Relaxed structures: ScPtBi

In ScPtBi, every Sc atom was replaced by La or Lu. Each began in the structure of ScPtBi, and the atoms and the lattice relaxed within its symmetry.

ScPtBi (F-43m), relaxed in LDA (GPAW):
{"group": "F-43m", "cell": {"a": 6.383}, "sites": [["Bi", "4b", 0, 0, 0.5], ["Pt", "4c", 0.25, 0.25, 0.25], ["Sc", "4a", 0, 0, 0]]}

ScPtBi (F-43m), relaxed in SCAN (VASP):
{"group": "F-43m", "cell": {"a": 6.442}, "sites": [["Bi", "4b", 0, 0, 0.5], ["Pt", "4c", 0.25, 0.25, 0.25], ["Sc", "4a", 0, 0, 0]]}

LaPtBi (F-43m), relaxed in r2SCAN (VASP):
{"group": "F-43m", "cell": {"a": 6.935}, "sites": [["Bi", "4b", 0, 0, 0.5], ["La", "4a", 0, 0, 0], ["Pt", "4c", 0.25, 0.25, 0.25]]}

LaPtBi (F-43m), relaxed in SCAN (VASP):
{"group": "F-43m", "cell": {"a": 6.887}, "sites": [["Bi", "4b", 0, 0, 0.5], ["La", "4a", 0, 0, 0], ["Pt", "4c", 0.25, 0.25, 0.25]]}

LuPtBi (F-43m), relaxed in r2SCAN (VASP):
{"group": "F-43m", "cell": {"a": 6.628}, "sites": [["Bi", "4b", 0, 0, 0.5], ["Lu", "4a", 0, 0, 0], ["Pt", "4c", 0.25, 0.25, 0.25]]}

LuPtBi (F-43m), relaxed in SCAN (VASP):
{"group": "F-43m", "cell": {"a": 6.562}, "sites": [["Bi", "4b", 0, 0, 0.5], ["Lu", "4a", 0, 0, 0], ["Pt", "4c", 0.25, 0.25, 0.25]]}

LaPtBi (F-43m), held on the lattice of ScPtBi, relaxed in r2SCAN (VASP):
{"group": "F-43m", "cell": {"a": 6.493}, "sites": [["Bi", "4b", 0, 0, 0.5], ["La", "4a", 0, 0, 0], ["Pt", "4c", 0.25, 0.25, 0.25]]}

LaPtBi (F-43m), held on the lattice of ScPtBi, relaxed in PBEsol (VASP):
{"group": "F-43m", "cell": {"a": 6.447}, "sites": [["Bi", "4b", 0, 0, 0.5], ["La", "4a", 0, 0, 0], ["Pt", "4c", 0.25, 0.25, 0.25]]}

LaPtBi (F-43m), held on the lattice of ScPtBi, relaxed in LDA (GPAW):
{"group": "F-43m", "cell": {"a": 6.383}, "sites": [["Bi", "4b", 0, 0, 0.5], ["La", "4a", 0, 0, 0], ["Pt", "4c", 0.25, 0.25, 0.25]]}

LaPtBi (F-43m), held on the lattice of ScPtBi, relaxed in SCAN (VASP):
{"group": "F-43m", "cell": {"a": 6.442}, "sites": [["Bi", "4b", 0, 0, 0.5], ["La", "4a", 0, 0, 0], ["Pt", "4c", 0.25, 0.25, 0.25]]}
